Relaxed point defects in K2Zn3H8 (Pc)

Each is one defect in a periodic cell, named by the atoms that it adds and removes. Nearby atoms may have rearranged, and its site needn't be the most stable one. Unless it was free, the lattice is the bulk crystal's, which may come from another functional.

One Zn vacancy (H64K16Zn23), relaxed in r2SCAN:
103
Lattice="0.0608 9.401 7.6019 0 18.8021 0 -10.457 9.401 15.0331" pbc="T T T"
H -1.853 9.628 2.948
H -1.86 7.254 3.805
H -1.925 16.672 3.782
H -1.72 14.189 4.405
H -1.772 4.773 4.593
Zn -2.593 15.443 4.814
Zn -2.58 6.111 4.898
H -1.79 11.161 5.008
H -1.811 20.442 4.96
K 0.029 17.886 5.226
H -1.892 6.752 6.324
H -1.943 16.063 6.295
Zn -2.596 20.044 6.419
H -4.171 20.083 6.402
Zn -2.583 10.736 6.457
H -4.157 10.843 6.509
H -1.958 9.221 6.775
H -1.941 18.556 6.821
Zn -2.731 7.784 7.32
H -4.304 7.859 7.386
H -4.295 17.115 7.446
Zn -2.72 17.112 7.353
H -1.692 11.589 7.546
H -1.785 21.005 7.497
H -1.419 23.413 8.243
H -0.788 13.732 8.305
H -3.614 13.388 8.477
H -3.988 22.358 8.51
Zn -2.117 12.893 8.593
Zn -2.402 22.228 8.593
K -5.19 10.152 8.825
H -1.867 16.968 8.836
K -5.206 19.837 8.845
H -1.915 26.394 8.807
K -5.161 15.267 9.744
K -5.354 24.223 9.934
H -1.764 21.497 10.036
H -1.714 12.118 10.1
Zn -2.687 26.921 10.211
Zn -2.574 17.581 10.254
H -4.152 17.656 10.252
H -4.268 26.875 10.262
H -6.443 21.755 10.368
H -1.983 28.43 10.415
H -7.171 9.551 10.502
H -4.167 11.235 11.129
Zn -2.553 20.485 11.101
Zn -7.63 20.978 11.074
Zn -2.596 29.886 11.068
H -4.117 20.494 11.229
H -7.161 25.907 11.326
H -7.134 16.906 11.434
H -6.794 14.342 11.86
Zn -7.714 15.538 12.339
H -4.105 15.528 12.388
H -7.203 23.546 12.409
H -4.127 24.797 12.38
H -6.996 11.095 12.493
K -5.112 18.185 12.622
H -6.976 20.517 12.617
Zn -7.895 24.955 12.603
K -5.216 27.432 12.674
K -4.958 13.083 13.236
K -5.143 22.615 13.638
H -7.124 16.02 13.898
H -9.431 20.06 13.882
Zn -7.852 20.056 13.944
H -7.149 25.751 13.916
H -9.276 10.983 14.104
Zn -7.682 10.982 14.068
H -7.149 18.566 14.334
H -7.094 28.231 14.483
Zn -7.901 17.137 14.872
H -6.818 30.816 14.908
H -9.474 17.136 14.985
Zn -7.912 26.821 14.96
H -9.49 26.857 15.045
H -7.103 20.934 15.139
H -6.676 23.352 15.846
H -8.024 14.51 16.165
Zn -7.662 22.169 16.213
H -9.243 22.312 16.169
K -10.341 19.636 16.341
H -7.087 16.961 16.38
H -7.957 13.84 16.491
H -7.137 26.536 16.457
K -10.252 29.212 16.482
K -10.331 24.641 17.211
H -7.006 21.436 17.627
K -10.413 15.069 17.659
H -9.429 17.521 17.81
Zn -7.849 17.49 17.805
H -9.451 27.106 17.893
Zn -7.863 27.183 17.853
H -7.305 28.733 17.97
H -9.126 30.715 18.6
Zn -7.82 20.427 18.674
H -9.397 20.462 18.759
H -9.246 24.835 19.853
K -10.349 18.219 20.222
H -9.425 34.44 20.152
K -10.307 22.573 20.827
K -10.284 31.985 21.115
